Relaxed structures from a DFT study of Al(CH3CH(CH2)CH3)Cp adsorbed on Al-terminated θ-CuAl2(001)

They can include metastable forms and reference structures, such as a clean host or a free molecule. Learned potentials proposed many of the starting structures, and made any amorphous part.

A slab (Al81C9Cu30H14), relaxed in rev-vdW-DF2 with the first 60 atoms held:
134
Lattice="13.5152 0 0 0 13.5152 0 0 0 25" pbc="T T F"
Al 2.275 0.068 6
Al 5.474 0.428 6
Al 13.447 2.275 6
Al 3.131 2.635 6
Al 7.681 2.771 6
Al 10.88 3.131 6
Al 5.338 4.978 6
Al 8.537 5.338 6
Al 13.087 5.474 6
Al 2.771 5.834 6
Al 10.744 7.681 6
Al 0.428 8.041 6
Al 4.978 8.177 6
Al 8.177 8.537 6
Al 2.635 10.384 6
Al 5.834 10.744 6
Al 10.384 10.88 6
Al 0.068 11.24 6
Al 8.041 13.087 6
Al 11.24 13.447 6
Cu 0 0 7.218
Cu 9.461 1.352 7.218
Cu 5.406 2.703 7.218
Cu 1.352 4.055 7.218
Cu 10.812 5.406 7.218
Cu 6.758 6.758 7.218
Cu 2.703 8.109 7.218
Cu 12.164 9.461 7.218
Cu 8.109 10.812 7.218
Cu 4.055 12.164 7.218
Al 3.987 0.924 8.435
Al 7.186 1.284 8.435
Al 11.736 1.419 8.435
Al 1.419 1.779 8.435
Al 9.393 3.627 8.435
Al 12.591 3.987 8.435
Al 3.627 4.122 8.435
Al 6.826 4.482 8.435
Al 1.284 6.33 8.435
Al 4.482 6.69 8.435
Al 9.033 6.826 8.435
Al 12.232 7.186 8.435
Al 6.69 9.033 8.435
Al 9.889 9.393 8.435
Al 0.924 9.529 8.435
Al 4.122 9.889 8.435
Al 12.096 11.736 8.435
Al 1.779 12.096 8.435
Al 6.33 12.232 8.435
Al 9.529 12.591 8.435
Cu 0 0 9.653
Cu 9.461 1.352 9.653
Cu 5.406 2.703 9.653
Cu 1.352 4.055 9.653
Cu 10.812 5.406 9.653
Cu 6.758 6.758 9.653
Cu 2.703 8.109 9.653
Cu 12.164 9.461 9.653
Cu 8.109 10.812 9.653
Cu 4.055 12.164 9.653
Al 2.277 0.084 10.819
Al 5.495 0.416 10.809
Al 3.13 2.62 10.802
Al 7.704 2.812 10.807
Al 5.331 4.976 10.82
Al 8.553 5.336 10.822
Al 13.074 5.487 10.809
Al 2.782 5.831 10.802
Al 0.408 8.015 10.812
Al 4.985 8.195 10.818
Al 8.222 8.501 10.802
Al 2.613 10.395 10.825
Al 5.842 10.733 10.823
Al 10.395 10.901 10.844
Al 0.077 11.244 10.823
Al 8.032 13.089 10.811
Al 11.24 13.468 10.824
Al 13.381 2.311 10.867
Al 10.866 3.147 10.938
Al 10.764 7.643 10.883
Cu 13.512 0.043 12.143
Cu 9.442 1.377 12.095
Cu 5.413 2.705 12.116
Cu 1.349 4.057 12.107
Cu 10.818 5.388 12.138
Cu 6.713 6.754 12.095
Cu 2.716 8.134 12.115
Cu 12.151 9.481 12.131
Cu 8.146 10.79 12.148
Cu 4.057 12.158 12.125
Al 1.264 6.404 13.04
Al 4.008 0.916 13.109
Al 7.18 1.247 13.075
Al 1.542 1.772 13.052
Al 3.631 4.136 13.102
Al 6.908 4.444 13.061
Al 4.437 6.628 13.085
Al 6.687 9.015 13.096
Al 9.836 9.154 13.071
Al 0.919 9.552 13.119
Al 4.204 9.874 13.091
Al 12.052 11.786 13.104
Al 1.756 12.043 13.086
Al 6.358 12.268 13.095
Al 9.559 12.621 13.101
Al 11.704 1.413 13.178
Al 12.78 4.504 13.344
Al 8.825 6.541 13.281
Al 12.24 7.311 13.32
Al 9.423 3.617 13.356
C 11.599 2.446 14.958
C 10.183 3.043 15.184
C 12.51 3.69 15.175
Al 10.561 6.73 15.211
H 9.437 2.326 15.561
H 0.002 3.46 15.558
H 11.819 1.692 15.745
H 7.673 7.609 15.983
H 9.476 9.37 15.97
C 10.397 4.21 16.061
C 11.718 4.592 16.054
H 9.612 4.654 16.678
H 12.167 5.356 16.695
H 7.117 9.142 16.706
C 7.823 8.304 16.827
C 9.27 8.795 16.901
C 10.254 7.614 16.977
H 11.248 7.976 17.303
H 9.919 6.898 17.751
H 7.553 7.766 17.751
H 8.756 10.62 17.995
C 9.45 9.768 18.072
H 10.476 10.165 18.103
H 9.257 9.258 19.03

A slab (Al81C9Cu30H14), relaxed in rev-vdW-DF2 with the first 60 atoms held:
134
Lattice="13.5152 0 0 0 13.5152 0 0 0 25" pbc="T T F"
Al 2.275 0.068 6
Al 5.474 0.428 6
Al 13.447 2.275 6
Al 3.131 2.635 6
Al 7.681 2.771 6
Al 10.88 3.131 6
Al 5.338 4.978 6
Al 8.537 5.338 6
Al 13.087 5.474 6
Al 2.771 5.834 6
Al 10.744 7.681 6
Al 0.428 8.041 6
Al 4.978 8.177 6
Al 8.177 8.537 6
Al 2.635 10.384 6
Al 5.834 10.744 6
Al 10.384 10.88 6
Al 0.068 11.24 6
Al 8.041 13.087 6
Al 11.24 13.447 6
Cu 0 0 7.218
Cu 9.461 1.352 7.218
Cu 5.406 2.703 7.218
Cu 1.352 4.055 7.218
Cu 10.812 5.406 7.218
Cu 6.758 6.758 7.218
Cu 2.703 8.109 7.218
Cu 12.164 9.461 7.218
Cu 8.109 10.812 7.218
Cu 4.055 12.164 7.218
Al 3.987 0.924 8.435
Al 7.186 1.284 8.435
Al 11.736 1.419 8.435
Al 1.419 1.779 8.435
Al 9.393 3.627 8.435
Al 12.591 3.987 8.435
Al 3.627 4.122 8.435
Al 6.826 4.482 8.435
Al 1.284 6.33 8.435
Al 4.482 6.69 8.435
Al 9.033 6.826 8.435
Al 12.232 7.186 8.435
Al 6.69 9.033 8.435
Al 9.889 9.393 8.435
Al 0.924 9.529 8.435
Al 4.122 9.889 8.435
Al 12.096 11.736 8.435
Al 1.779 12.096 8.435
Al 6.33 12.232 8.435
Al 9.529 12.591 8.435
Cu 0 0 9.653
Cu 9.461 1.352 9.653
Cu 5.406 2.703 9.653
Cu 1.352 4.055 9.653
Cu 10.812 5.406 9.653
Cu 6.758 6.758 9.653
Cu 2.703 8.109 9.653
Cu 12.164 9.461 9.653
Cu 8.109 10.812 9.653
Cu 4.055 12.164 9.653
Al 5.445 0.447 10.827
Al 13.44 2.291 10.804
Al 7.687 2.8 10.806
Al 10.904 3.126 10.812
Al 5.302 4.984 10.807
Al 8.538 5.33 10.819
Al 2.771 5.817 10.817
Al 10.743 7.672 10.848
Al 0.436 7.983 10.8
Al 4.993 8.194 10.818
Al 8.197 8.539 10.818
Al 2.612 10.401 10.813
Al 5.824 10.743 10.818
Al 10.388 10.883 10.819
Al 0.069 11.218 10.807
Al 7.992 13.101 10.822
Al 11.23 13.428 10.802
Al 2.273 0.146 10.876
Al 3.129 2.657 10.941
Al 13.109 5.431 10.87
Cu 9.417 1.345 12.12
Cu 5.4 2.747 12.098
Cu 1.364 4.033 12.14
Cu 10.812 5.412 12.125
Cu 6.765 6.772 12.119
Cu 2.748 8.145 12.09
Cu 12.164 9.395 12.138
Cu 8.099 10.835 12.131
Cu 4.007 12.211 12.142
Cu 13.493 13.494 12.107
Al 11.675 1.466 13.04
Al 4.482 6.589 13.046
Al 7.132 1.279 13.09
Al 9.359 3.638 13.116
Al 6.868 4.489 13.084
Al 9.038 6.867 13.107
Al 12.474 7.058 13.059
Al 6.648 9.06 13.098
Al 9.861 9.358 13.107
Al 0.918 9.459 13.129
Al 4.176 9.919 13.088
Al 12.083 11.685 13.107
Al 1.7 11.962 13.052
Al 6.311 12.293 13.094
Al 9.609 12.569 13.075
Al 4.019 0.957 13.182
Al 0.896 1.91 13.325
Al 12.495 4.025 13.278
Al 1.651 6.332 13.279
Al 3.602 4.091 13.366
C 3.248 1.648 14.961
C 1.705 1.634 15.16
C 3.588 3.145 15.196
Al 0.441 5.016 15.173
H 1.294 0.681 15.528
H 4.599 3.326 15.592
H 3.723 1.024 15.75
H 12.222 7.296 15.837
H 11.003 5.105 15.935
C 1.424 2.797 16.038
C 2.502 3.652 16.061
H 10.035 6.428 16.63
H 0.526 2.882 16.657
H 2.595 4.538 16.695
C 10.953 5.835 16.761
C 12.194 6.729 16.796
C 13.483 5.894 16.905
H 0.817 6.547 17.181
H 13.381 5.157 17.724
H 10.861 5.269 17.704
H 11.176 8.381 17.807
C 12.085 7.768 17.916
H 12.953 8.444 17.916
H 12.045 7.271 18.9

A slab (Al81C9Cu30H14), relaxed in rev-vdW-DF2 with the first 60 atoms held:
134
Lattice="13.5152 0 0 0 13.5152 0 0 0 25" pbc="T T F"
Al 2.275 0.068 6
Al 5.474 0.428 6
Al 13.447 2.275 6
Al 3.131 2.635 6
Al 7.681 2.771 6
Al 10.88 3.131 6
Al 5.338 4.978 6
Al 8.537 5.338 6
Al 13.087 5.474 6
Al 2.771 5.834 6
Al 10.744 7.681 6
Al 0.428 8.041 6
Al 4.978 8.177 6
Al 8.177 8.537 6
Al 2.635 10.384 6
Al 5.834 10.744 6
Al 10.384 10.88 6
Al 0.068 11.24 6
Al 8.041 13.087 6
Al 11.24 13.447 6
Cu 0 0 7.218
Cu 9.461 1.352 7.218
Cu 5.406 2.703 7.218
Cu 1.352 4.055 7.218
Cu 10.812 5.406 7.218
Cu 6.758 6.758 7.218
Cu 2.703 8.109 7.218
Cu 12.164 9.461 7.218
Cu 8.109 10.812 7.218
Cu 4.055 12.164 7.218
Al 3.987 0.924 8.435
Al 7.186 1.284 8.435
Al 11.736 1.419 8.435
Al 1.419 1.779 8.435
Al 9.393 3.627 8.435
Al 12.591 3.987 8.435
Al 3.627 4.122 8.435
Al 6.826 4.482 8.435
Al 1.284 6.33 8.435
Al 4.482 6.69 8.435
Al 9.033 6.826 8.435
Al 12.232 7.186 8.435
Al 6.69 9.033 8.435
Al 9.889 9.393 8.435
Al 0.924 9.529 8.435
Al 4.122 9.889 8.435
Al 12.096 11.736 8.435
Al 1.779 12.096 8.435
Al 6.33 12.232 8.435
Al 9.529 12.591 8.435
Cu 0 0 9.653
Cu 9.461 1.352 9.653
Cu 5.406 2.703 9.653
Cu 1.352 4.055 9.653
Cu 10.812 5.406 9.653
Cu 6.758 6.758 9.653
Cu 2.703 8.109 9.653
Cu 12.164 9.461 9.653
Cu 8.109 10.812 9.653
Cu 4.055 12.164 9.653
Al 2.28 0.067 10.813
Al 5.486 0.417 10.801
Al 3.141 2.594 10.788
Al 7.71 2.821 10.797
Al 5.337 4.968 10.825
Al 8.559 5.35 10.845
Al 13.102 5.488 10.784
Al 2.802 5.824 10.778
Al 10.723 7.66 10.83
Al 0.444 8.032 10.787
Al 4.984 8.202 10.812
Al 8.187 8.508 10.791
Al 2.615 10.396 10.822
Al 5.837 10.734 10.823
Al 10.394 10.911 10.829
Al 0.079 11.239 10.815
Al 8.014 13.093 10.796
Al 11.239 13.463 10.803
Al 13.371 2.288 10.879
Al 10.864 3.147 10.976
Cu 13.506 0.029 12.139
Cu 9.426 1.353 12.08
Cu 5.418 2.712 12.114
Cu 1.393 4.011 12.073
Cu 6.672 6.744 12.093
Cu 2.708 8.131 12.111
Cu 12.135 9.46 12.139
Cu 8.117 10.804 12.131
Cu 4.052 12.147 12.124
Cu 10.823 5.418 12.237
Al 1.584 1.717 13.025
Al 12.561 7.191 12.997
Al 9.801 9.176 13.002
Al 4.06 0.896 13.136
Al 7.171 1.255 13.071
Al 3.638 4.123 13.095
Al 12.745 4.141 13.148
Al 6.945 4.434 13.056
Al 4.417 6.633 13.085
Al 6.694 9.018 13.113
Al 0.923 9.572 13.105
Al 4.207 9.863 13.083
Al 12.053 11.751 13.087
Al 1.759 12.054 13.09
Al 6.344 12.279 13.093
Al 9.534 12.59 13.079
Al 1.487 6.245 13.159
Al 11.586 1.11 13.297
Al 8.739 6.67 13.275
Al 9.42 3.542 13.377
Al 10.757 6.275 14.792
C 11.554 2.226 14.998
C 12.581 3.389 15.043
C 10.213 2.989 15.201
H 0.088 3.113 15.343
H 10.401 9.322 15.324
H 9.414 2.387 15.663
H 11.735 1.546 15.86
C 11.951 4.415 15.899
C 10.588 4.191 15.986
H 12.291 7.74 16.229
H 8.468 7.997 16.22
C 11.201 7.561 16.289
H 12.511 5.187 16.431
C 10.455 8.898 16.358
H 9.902 4.724 16.652
C 9.019 8.718 16.847
H 8.466 9.67 16.833
H 12.216 10.109 16.8
H 11.035 7.005 17.234
C 11.204 9.935 17.199
H 10.672 10.9 17.211
H 9.012 8.337 17.882
H 11.306 9.589 18.241

A slab (Al81C9Cu30H14), relaxed in rev-vdW-DF2 with the first 60 atoms held:
134
Lattice="13.5152 0 0 0 13.5152 0 0 0 25" pbc="T T F"
Al 2.275 0.068 6
Al 5.474 0.428 6
Al 13.447 2.275 6
Al 3.131 2.635 6
Al 7.681 2.771 6
Al 10.88 3.131 6
Al 5.338 4.978 6
Al 8.537 5.338 6
Al 13.087 5.474 6
Al 2.771 5.834 6
Al 10.744 7.681 6
Al 0.428 8.041 6
Al 4.978 8.177 6
Al 8.177 8.537 6
Al 2.635 10.384 6
Al 5.834 10.744 6
Al 10.384 10.88 6
Al 0.068 11.24 6
Al 8.041 13.087 6
Al 11.24 13.447 6
Cu 0 0 7.218
Cu 9.461 1.352 7.218
Cu 5.406 2.703 7.218
Cu 1.352 4.055 7.218
Cu 10.812 5.406 7.218
Cu 6.758 6.758 7.218
Cu 2.703 8.109 7.218
Cu 12.164 9.461 7.218
Cu 8.109 10.812 7.218
Cu 4.055 12.164 7.218
Al 3.987 0.924 8.435
Al 7.186 1.284 8.435
Al 11.736 1.419 8.435
Al 1.419 1.779 8.435
Al 9.393 3.627 8.435
Al 12.591 3.987 8.435
Al 3.627 4.122 8.435
Al 6.826 4.482 8.435
Al 1.284 6.33 8.435
Al 4.482 6.69 8.435
Al 9.033 6.826 8.435
Al 12.232 7.186 8.435
Al 6.69 9.033 8.435
Al 9.889 9.393 8.435
Al 0.924 9.529 8.435
Al 4.122 9.889 8.435
Al 12.096 11.736 8.435
Al 1.779 12.096 8.435
Al 6.33 12.232 8.435
Al 9.529 12.591 8.435
Cu 0 0 9.653
Cu 9.461 1.352 9.653
Cu 5.406 2.703 9.653
Cu 1.352 4.055 9.653
Cu 10.812 5.406 9.653
Cu 6.758 6.758 9.653
Cu 2.703 8.109 9.653
Cu 12.164 9.461 9.653
Cu 8.109 10.812 9.653
Cu 4.055 12.164 9.653
Al 2.28 0.067 10.813
Al 5.486 0.417 10.802
Al 3.141 2.593 10.788
Al 7.71 2.82 10.798
Al 5.337 4.968 10.825
Al 8.558 5.348 10.843
Al 13.102 5.488 10.784
Al 2.802 5.824 10.778
Al 10.723 7.66 10.83
Al 0.444 8.032 10.787
Al 4.984 8.202 10.812
Al 8.187 8.508 10.792
Al 2.615 10.396 10.822
Al 5.837 10.734 10.823
Al 10.394 10.911 10.829
Al 0.079 11.239 10.815
Al 8.014 13.092 10.796
Al 11.239 13.463 10.803
Al 13.371 2.288 10.879
Al 10.864 3.146 10.976
Cu 13.506 0.029 12.139
Cu 9.426 1.353 12.081
Cu 5.418 2.712 12.114
Cu 1.393 4.011 12.073
Cu 6.672 6.744 12.093
Cu 2.709 8.131 12.111
Cu 12.135 9.46 12.139
Cu 8.118 10.803 12.132
Cu 4.053 12.147 12.124
Cu 10.822 5.417 12.236
Al 1.584 1.717 13.026
Al 12.563 7.191 12.998
Al 9.803 9.177 13.004
Al 4.06 0.896 13.136
Al 7.171 1.254 13.071
Al 3.638 4.123 13.095
Al 12.744 4.138 13.146
Al 6.945 4.434 13.056
Al 4.417 6.633 13.085
Al 6.692 9.018 13.113
Al 0.924 9.572 13.104
Al 4.206 9.863 13.083
Al 12.053 11.75 13.087
Al 1.759 12.055 13.09
Al 6.345 12.278 13.093
Al 9.534 12.589 13.079
Al 1.489 6.244 13.16
Al 11.586 1.109 13.299
Al 8.741 6.67 13.269
Al 9.419 3.542 13.376
Al 10.76 6.277 14.789
C 11.554 2.226 14.998
C 12.579 3.39 15.041
C 10.212 2.988 15.201
H 0.087 3.115 15.343
H 10.331 9.312 15.348
H 9.413 2.388 15.663
H 11.735 1.547 15.861
C 11.949 4.417 15.896
C 10.587 4.192 15.984
H 12.262 7.776 16.228
H 8.434 7.918 16.213
C 11.179 7.563 16.293
H 12.508 5.19 16.428
C 10.392 8.875 16.376
H 9.899 4.727 16.648
H 12.113 10.133 16.848
C 8.96 8.645 16.855
H 8.379 9.58 16.854
H 11.036 6.997 17.236
C 11.105 9.922 17.237
H 10.543 10.87 17.26
H 8.961 8.246 17.883
H 11.21 9.564 18.275
